Relaxed structures: TaMoO4

Films of TaMoO4 with (110) faces were cut to different thicknesses. Each has the bulk's composition, and bare surfaces. Indices refer to the conventional cell of the ordered crystal (I41md). On the tetragonal axes of the simpler crystal in which Mo and Ta aren't told apart, (110) is of the type {100}. The in-plane lattice was held at the bulk's, and all atoms relaxed.

TaMoO4 (I41md), relaxed in r2SCAN+D3(BJ)-ATM:
{"group": "I4_1md", "cell": {"a": 6.873, "c": 5.77}, "sites": [["Mo", "4a", 0, 0, 0.21], ["O", "8b", 0, 0.2804, 0.2368], ["O", "8b", 0, 0.295, 0.7425], ["Ta", "4a", 0, 0, 0.7479]]}

The (110) surface of TaMoO4 (I41md), 4.9 Å film, relaxed in r2SCAN:
12
Lattice="5.6592 0.0122 0 -2.7189 4.9633 0 0 0 17.5566" pbc="T T F"
O 0.266 4.617 6.517
O 4.025 2.593 6.952
Ta 4.038 0.808 7.466
O 0.23 0.301 7.613
Mo -0.745 3.815 8.203
O 1.252 3.208 8.707
O 2.611 0.726 8.849
Mo 0.614 1.334 9.354
O -1.129 2.783 9.944
Ta 2.678 3.289 10.091
O 5.385 0.111 10.605
O 1.626 2.135 11.039

The (110) surface of TaMoO4 (I41md), 4.9 Å film, relaxed in PBEsol:
12
Lattice="5.6426 0.0003 0 -2.7213 4.943 0 0 0 17.5566" pbc="T T F"
O 0.247 4.574 6.535
O 4.005 2.57 6.952
Ta 4.03 0.792 7.487
O 0.246 0.297 7.617
Mo -0.748 3.8 8.199
O 1.228 3.21 8.693
O 2.589 0.738 8.863
Mo 0.613 1.329 9.358
O -1.115 2.768 9.939
Ta 2.669 3.263 10.07
O 5.365 0.099 10.605
O 1.608 2.102 11.022

The (110) surface of TaMoO4 (I41md), 4.9 Å film, relaxed in r2SCAN+D3(BJ)-ATM:
12
Lattice="5.6516 0.0109 0 -2.7163 4.9561 0 0 0 17.5566" pbc="T T F"
O 0.264 4.605 6.519
O 4.013 2.589 6.954
Ta 4.034 0.804 7.466
O 0.236 0.303 7.609
Mo -0.746 3.81 8.204
O 1.251 3.204 8.705
O 2.609 0.726 8.852
Mo 0.612 1.332 9.352
O -1.123 2.781 9.948
Ta 2.676 3.282 10.091
O 5.371 0.111 10.603
O 1.622 2.127 11.038

The (110) surface of TaMoO4 (I41md), 7.3 Å film, relaxed in r2SCAN:
18
Lattice="5.6592 0.0122 0 -2.7189 4.9633 0 0 0 19.9855" pbc="T T F"
O -1.366 2.506 6.24
O 0.847 4.652 6.677
Mo -0.638 3.709 7.485
Ta 3.73 1.311 7.675
O 1.951 0.691 8.397
O 3.327 3.133 8.502
O 0.496 3.16 8.945
O 4.857 0.626 9.055
Mo 0.87 1.472 9.993
Ta 2.159 3.653 9.993
O -1.794 4.557 10.931
O 2.529 1.959 11.04
O 1.139 4.426 11.483
O -0.335 2.042 11.588
Ta -0.651 3.9 12.31
Mo 3.557 1.23 12.5
O 3.666 2.986 13.309
O 2.854 0.012 13.745

The (110) surface of TaMoO4 (I41md), 7.3 Å film, relaxed in PBEsol:
18
Lattice="5.6426 0.0003 0 -2.7213 4.943 0 0 0 19.9855" pbc="T T F"
O -1.371 2.516 6.245
O 0.822 4.631 6.661
Mo -0.636 3.698 7.499
Ta 3.711 1.303 7.674
O 1.94 0.668 8.404
O 3.323 3.12 8.509
O 0.487 3.12 8.94
O 4.844 0.612 9.048
Mo 0.855 1.447 9.993
Ta 2.147 3.633 9.993
O -1.8 4.539 10.937
O 2.498 1.932 11.046
O 1.13 4.416 11.476
O -0.351 2.022 11.581
Ta -0.649 3.879 12.311
Mo 3.546 1.227 12.487
O 3.66 2.954 13.325
O 2.865 0.013 13.74

The (110) surface of TaMoO4 (I41md), 7.3 Å film, relaxed in r2SCAN+D3(BJ)-ATM:
18
Lattice="5.6516 0.0109 0 -2.7163 4.9561 0 0 0 19.9855" pbc="T T F"
O -1.362 2.501 6.24
O 0.852 4.641 6.681
Mo -0.638 3.704 7.487
Ta 3.724 1.31 7.676
O 1.943 0.691 8.394
O 3.316 3.131 8.497
O 0.49 3.157 8.95
O 4.845 0.627 9.062
Mo 0.868 1.469 9.993
Ta 2.155 3.647 9.993
O -1.787 4.547 10.924
O 2.53 1.952 11.035
O 1.144 4.415 11.488
O -0.331 2.035 11.592
Ta -0.649 3.894 12.309
Mo 3.552 1.227 12.498
O 3.654 2.984 13.304
O 2.848 0.013 13.745

The (110) surface of TaMoO4 (I41md), 9.7 Å film, relaxed in r2SCAN:
24
Lattice="5.6592 0.0122 0 -2.7189 4.9633 0 0 0 22.4143" pbc="T T F"
O -1.229 2.423 6.249
O 0.912 4.606 6.664
Mo -0.534 3.648 7.506
Ta 3.82 1.264 7.679
O 2.038 0.614 8.354
O 3.407 3.074 8.504
O 0.613 3.091 8.924
O 4.963 0.556 9.028
Mo 1.003 1.38 9.963
Ta 2.218 3.646 10.041
O -1.71 4.436 10.923
O 2.631 1.946 11.011
O -0.198 1.94 11.403
O 1.12 4.442 11.492
Ta -0.611 3.64 12.373
Mo 3.832 1.387 12.451
O 2.133 0.55 13.386
O 3.442 3.097 13.49
O 0.578 3.068 13.91
O 4.868 0.62 14.06
Ta 0.99 1.258 14.735
Mo 2.296 3.654 14.909
O -1.918 4.6 15.75
O 1.601 2.429 16.165

The (110) surface of TaMoO4 (I41md), 9.7 Å film, relaxed in PBEsol:
24
Lattice="5.6426 0.0003 0 -2.7213 4.943 0 0 0 22.4143" pbc="T T F"
O -1.21 2.424 6.258
O 0.878 4.595 6.649
Mo -0.532 3.64 7.524
Ta 3.804 1.256 7.685
O 2.027 0.593 8.357
O 3.4 3.061 8.51
O 0.602 3.052 8.924
O 4.952 0.542 9.021
Mo 0.988 1.359 9.968
Ta 2.207 3.621 10.043
O -1.714 4.422 10.926
O 2.613 1.92 11.014
O -0.208 1.92 11.4
O 1.107 4.422 11.488
Mo 3.809 1.359 12.446
Ta -0.614 3.621 12.371
O 2.131 0.542 13.393
O 3.424 3.052 13.491
O 0.579 3.061 13.905
O 4.849 0.593 14.057
Ta 0.983 1.256 14.729
Mo 2.289 3.64 14.891
O -1.943 4.595 15.766
O 1.611 2.424 16.156

The (110) surface of TaMoO4 (I41md), 9.7 Å film, relaxed in r2SCAN+D3(BJ)-ATM:
24
Lattice="5.6516 0.0109 0 -2.7163 4.9561 0 0 0 22.4143" pbc="T T F"
O -1.228 2.418 6.25
O 0.916 4.593 6.67
Mo -0.535 3.642 7.51
Ta 3.814 1.261 7.682
O 2.03 0.615 8.352
O 3.397 3.072 8.502
O 0.608 3.089 8.931
O 4.952 0.557 9.036
Mo 1.002 1.377 9.964
Ta 2.215 3.64 10.044
O -1.702 4.427 10.917
O 2.633 1.939 11.008
O -0.193 1.934 11.406
O 1.124 4.433 11.497
Ta -0.611 3.635 12.371
Mo 3.827 1.383 12.451
O 2.126 0.551 13.379
O 3.434 3.094 13.483
O 0.572 3.066 13.912
O 4.856 0.62 14.062
Ta 0.988 1.256 14.732
Mo 2.291 3.647 14.905
O -1.909 4.588 15.744
O 1.598 2.424 16.164
